Relaxed structures from a DFT study of interstitial Cl in amorphous In-Ga-Zn oxide (In:Ga:Zn = 2:2:1)

They can include metastable forms and reference structures, such as a clean host or a free molecule. Learned potentials proposed many of the starting structures, and made any amorphous part.

A periodic cell (ClGa28In28O98Zn14, charge -1), relaxed in r2SCAN:
169
Lattice="13.0333 0 0 0 13.0333 0 0 0 13.0333" pbc="T T T"
Ga 11.15 7.183 0.05
Zn 0.798 2.256 0.087
O 1.813 6.478 0.176
O 11.148 2.463 0.252
O 8.146 11.346 0.306
In 11.684 12.446 0.349
Ga 4.447 0.009 0.41
O 2.755 3.376 0.43
O 5.48 9.632 0.38
O 10.315 5.596 0.645
In 6.795 2.592 0.685
Zn 3.392 10.134 0.744
O 6.207 0.574 0.905
Zn 12.856 9.486 1.077
Ga 6.768 10.652 1.269
In 8.441 5.98 1.516
Ga 3.087 6.622 1.465
O 3.275 0.917 1.585
O 11.811 7.855 1.647
O 12.946 11.315 1.707
O 3.521 8.362 1.788
In 5.62 8.113 1.88
In 1.369 0.049 1.986
O 10.74 0.366 2.013
Ga 11.42 2.13 2.049
Ga 3.492 2.758 1.971
O 7.543 4.088 1.996
O 0.265 2.039 2.134
O 5.364 11.59 2.059
O 7.488 9.201 2.212
O 5.308 2.839 2.288
O 4.056 5.303 2.284
O 2.624 11.221 2.313
O 6.589 6.467 2.611
Ga 5.803 4.719 2.717
O 12.613 5.142 2.681
Ga 0.116 7 2.842
O 0.892 8.945 2.783
O 10.325 3.316 2.909
In 6.442 0.168 2.983
O 1.91 6.565 2.977
O 8.178 1.266 3.171
O 9.608 6.328 3.203
O 8.061 11.704 3.239
Ga 10.921 5.018 3.325
Ga 1.059 10.69 3.303
Ga 9.452 12.937 3.258
Zn 10.609 7.946 3.449
Zn 8.479 3.112 3.464
O 2.715 3.129 3.606
Zn 0.498 3.457 3.717
Zn 2.728 8.394 3.705
O 4.956 9.198 3.75
O 10.056 9.695 3.827
Ga 8.238 9.922 3.755
In 4.129 11.121 3.81
O 0.804 12.43 3.963
In 2.98 5.269 4.293
O 12.249 7.468 4.41
O 5.392 4.467 4.508
O 5.216 12.733 4.563
O 12.335 2.213 4.708
O 10.501 12.595 4.739
Zn 12.412 0.278 4.793
Zn 4.189 2.787 4.83
O 2.317 10.198 4.793
O 0.949 4.842 5.112
O 3.606 7.155 5.097
In 5.772 7.955 5.138
O 8.127 3.814 5.218
O 11.017 4.928 5.21
Zn 10.993 10.632 5.186
O 7.409 9.38 5.294
Ga 6.624 4.673 5.863
In 12.534 6.238 6.003
Ga 9.641 4.242 6.148
O 6.812 6.488 6.081
O 5.235 2.121 6.209
O 3.325 4.21 6.175
O 12.636 10.16 6.247
In 5.837 0.187 6.528
Ga 12.068 2.384 6.512
Ga 1.46 10.444 6.456
O 7.864 0.669 6.694
O 11.901 0.512 6.836
In 9.846 13.012 6.826
Ga 1.626 4.474 6.882
O 9.836 10.917 6.873
O 4.3 11.897 7.044
In 3.042 7.487 7.116
O 9.993 8.328 7.113
O 5.164 8.351 7.122
O 10.429 2.925 7.22
In 8.233 9.452 7.211
O 0.516 3.044 7.294
O 1.308 6.33 7.263
O 1.433 12.051 7.34
O 8.93 5.163 7.563
O 2.577 9.451 7.568
O 6 4.539 7.659
In 4.233 3.126 7.774
O 11.56 6.275 7.82
In 11.366 9.728 7.903
O 2.892 1.539 7.989
In 4.672 10.121 8.033
Ga 2.962 12.781 8
Ga 9.684 6.783 8.069
In 6.13 6.705 8.166
O 6.816 10.553 8.256
Zn 12.846 12.612 8.306
Ga 7.798 1.195 8.528
O 6.051 0.648 8.73
O 2.429 4.194 8.691
O 7.936 7.676 8.658
O 4.049 6.647 8.798
O 9.442 0.501 8.865
In 9.845 3.942 9.119
In 1.337 2.394 9.182
O 7.961 2.923 9.162
O 11.69 11.343 9.25
Ga 6.525 3.988 9.419
O 12.044 8.666 9.525
O 0.363 0.688 9.72
O 4.992 3.087 9.721
Cl 12.428 4.047 9.714
Ga 2.772 5.7 9.699
In 12.344 6.651 9.736
O 3.526 12.433 9.769
O 9.916 6.112 9.86
O 4.821 9.866 10.072
Ga 7.104 10.483 10.092
Zn 10.146 12.248 10.082
O 6.554 5.666 10.248
Ga 5.194 0.084 10.271
O 1.43 6.859 10.27
O 8.976 10.682 10.27
O 1.32 11.072 10.697
In 8.398 7.132 10.88
In 12.561 10.144 10.879
Zn 3.165 10.599 10.866
O 6.497 12.009 10.988
O 2.147 2.051 11.146
O 9.991 3.387 11.093
O 7.177 8.888 11.16
In 1.724 13.022 11.203
O 3.214 4.926 11.299
In 3.99 2.936 11.561
In 5.139 8.538 11.664
O 10.479 0.124 11.778
O 4.805 1.02 11.824
O 12.094 6.314 11.781
Ga 1.628 7.79 11.873
O 3.062 8.933 12.018
Ga 9.904 1.828 12.051
Ga 6.016 5.559 12.126
In 9.282 10.052 12.218
In 11.36 4.397 12.34
O 9.737 8.084 12.306
O 0.199 8.777 12.357
Zn 7.469 12.912 12.41
O 8.149 1.653 12.475
O 5.716 3.815 12.458
O 0.318 3.944 12.517
O 11.276 10.605 12.514
Ga 1.879 4.773 12.559
O 7.659 6.184 12.637
O 3.389 11.782 12.614
O 4.935 6.835 12.87
O 0.576 0.335 13.004

A periodic cell (ClGa28In28O98Zn14, charge -1), relaxed in HSE06:
169
Lattice="13.0333 0 0 0 13.0333 0 0 0 13.0333" pbc="T T T"
Ga 11.145 7.18 0.041
Zn 0.769 2.293 0.151
O 1.823 6.471 0.154
O 11.124 2.494 0.264
O 8.144 11.305 0.31
In 11.705 12.449 0.344
Ga 4.435 0.062 0.391
O 2.721 3.385 0.413
O 5.505 9.587 0.399
In 6.751 2.58 0.649
O 10.319 5.589 0.608
Zn 3.442 10.141 0.766
O 6.184 0.562 0.945
Zn 12.897 9.474 1.099
Ga 6.794 10.59 1.288
In 8.445 5.899 1.474
Ga 3.036 6.626 1.486
O 3.248 0.934 1.571
O 11.825 7.838 1.639
O 12.986 11.331 1.673
O 3.527 8.345 1.791
In 5.613 8.073 1.884
In 1.37 0.034 1.967
O 10.746 0.356 2.006
Ga 11.402 2.126 2.045
Ga 3.451 2.773 1.955
O 7.543 4.026 1.977
O 0.243 2.026 2.139
O 5.429 11.524 2.114
O 5.262 2.887 2.208
O 4.029 5.346 2.317
O 7.482 9.152 2.256
O 2.659 11.23 2.336
O 6.594 6.408 2.496
Ga 5.781 4.704 2.682
O 12.592 5.12 2.695
O 0.883 8.972 2.82
O 10.321 3.288 2.941
Ga 0.081 6.972 2.853
In 6.496 0.084 2.999
O 1.873 6.58 2.986
O 8.189 1.213 3.237
O 9.601 6.29 3.16
O 8.118 11.661 3.23
Ga 10.907 4.99 3.35
Ga 1.096 10.708 3.318
Ga 9.485 12.911 3.27
Zn 10.59 7.907 3.437
Zn 8.46 3.075 3.465
O 2.697 3.152 3.592
Zn 0.493 3.455 3.733
Zn 2.717 8.401 3.714
O 4.939 9.164 3.758
Ga 8.242 9.89 3.779
In 4.159 11.103 3.82
O 10.048 9.644 3.868
O 0.801 12.442 3.94
In 2.96 5.288 4.295
O 12.228 7.445 4.413
O 5.408 4.44 4.479
O 5.263 12.687 4.58
O 12.344 2.218 4.731
O 10.527 12.567 4.747
Zn 12.422 0.288 4.802
Zn 4.177 2.808 4.821
O 2.334 10.223 4.813
O 0.944 4.861 5.115
O 3.579 7.16 5.116
O 8.129 3.825 5.215
O 11.005 4.939 5.226
In 5.748 7.993 5.183
Zn 10.993 10.603 5.206
O 7.401 9.389 5.324
Ga 6.62 4.684 5.836
In 12.527 6.239 6.013
O 6.774 6.495 6.064
O 5.191 2.094 6.205
O 3.319 4.215 6.157
Ga 9.632 4.241 6.156
O 12.648 10.156 6.276
In 5.84 0.191 6.536
Ga 12.06 2.388 6.528
Ga 1.469 10.45 6.474
O 7.865 0.653 6.697
O 11.884 0.521 6.84
In 9.843 12.994 6.825
Ga 1.625 4.489 6.875
O 9.841 10.914 6.889
In 3.03 7.499 7.125
O 5.155 8.361 7.148
O 4.32 11.905 7.091
O 10.43 2.942 7.231
O 9.992 8.354 7.165
In 8.235 9.458 7.23
O 0.503 3.072 7.292
O 1.304 6.341 7.253
O 1.447 12.052 7.362
O 5.996 4.534 7.626
O 8.94 5.172 7.566
O 2.587 9.455 7.572
In 4.219 3.126 7.753
O 11.566 6.316 7.826
In 11.378 9.737 7.923
O 2.871 1.551 7.971
Ga 2.972 12.797 8.014
Ga 9.682 6.791 8.08
In 4.678 10.124 8.06
In 6.127 6.696 8.157
O 6.823 10.538 8.28
Zn 12.846 12.622 8.301
Ga 7.808 1.192 8.524
O 7.922 7.668 8.643
O 6.068 0.645 8.739
O 2.427 4.208 8.67
O 4.045 6.641 8.774
O 9.441 0.483 8.852
O 7.963 2.924 9.147
In 9.836 3.953 9.12
In 1.332 2.421 9.16
O 11.707 11.344 9.262
Ga 6.521 3.981 9.378
O 12.085 8.686 9.53
O 0.331 0.74 9.696
O 4.986 3.09 9.684
Cl 12.416 4.083 9.685
Ga 2.77 5.708 9.683
In 12.359 6.674 9.733
O 3.518 12.481 9.791
O 9.899 6.119 9.861
O 4.799 9.889 10.087
Ga 7.118 10.497 10.108
Zn 10.168 12.265 10.093
O 6.55 5.653 10.202
Ga 5.2 0.097 10.277
O 1.44 6.871 10.272
O 8.98 10.706 10.296
O 1.317 11.12 10.745
In 8.398 7.147 10.874
In 12.586 10.15 10.889
Zn 3.171 10.653 10.916
O 6.493 12.016 10.997
O 2.17 2.065 11.093
O 10.008 3.364 11.075
O 7.17 8.885 11.137
In 1.667 0.046 11.168
O 3.194 4.918 11.272
In 3.989 2.953 11.523
In 5.139 8.556 11.658
O 10.495 0.141 11.795
O 4.832 1.058 11.827
O 12.081 6.325 11.762
Ga 1.648 7.805 11.872
O 3.07 8.951 12.028
Ga 9.894 1.832 12.071
Ga 6.035 5.558 12.077
In 9.313 10.061 12.216
In 11.355 4.403 12.303
O 9.737 8.097 12.306
O 5.714 3.819 12.416
O 0.222 8.79 12.362
Zn 7.459 12.887 12.446
O 8.145 1.63 12.505
O 0.303 3.944 12.474
Ga 1.863 4.773 12.523
O 11.29 10.626 12.495
O 7.69 6.136 12.588
O 3.445 11.78 12.648
O 4.961 6.836 12.795
O 0.577 0.367 12.994
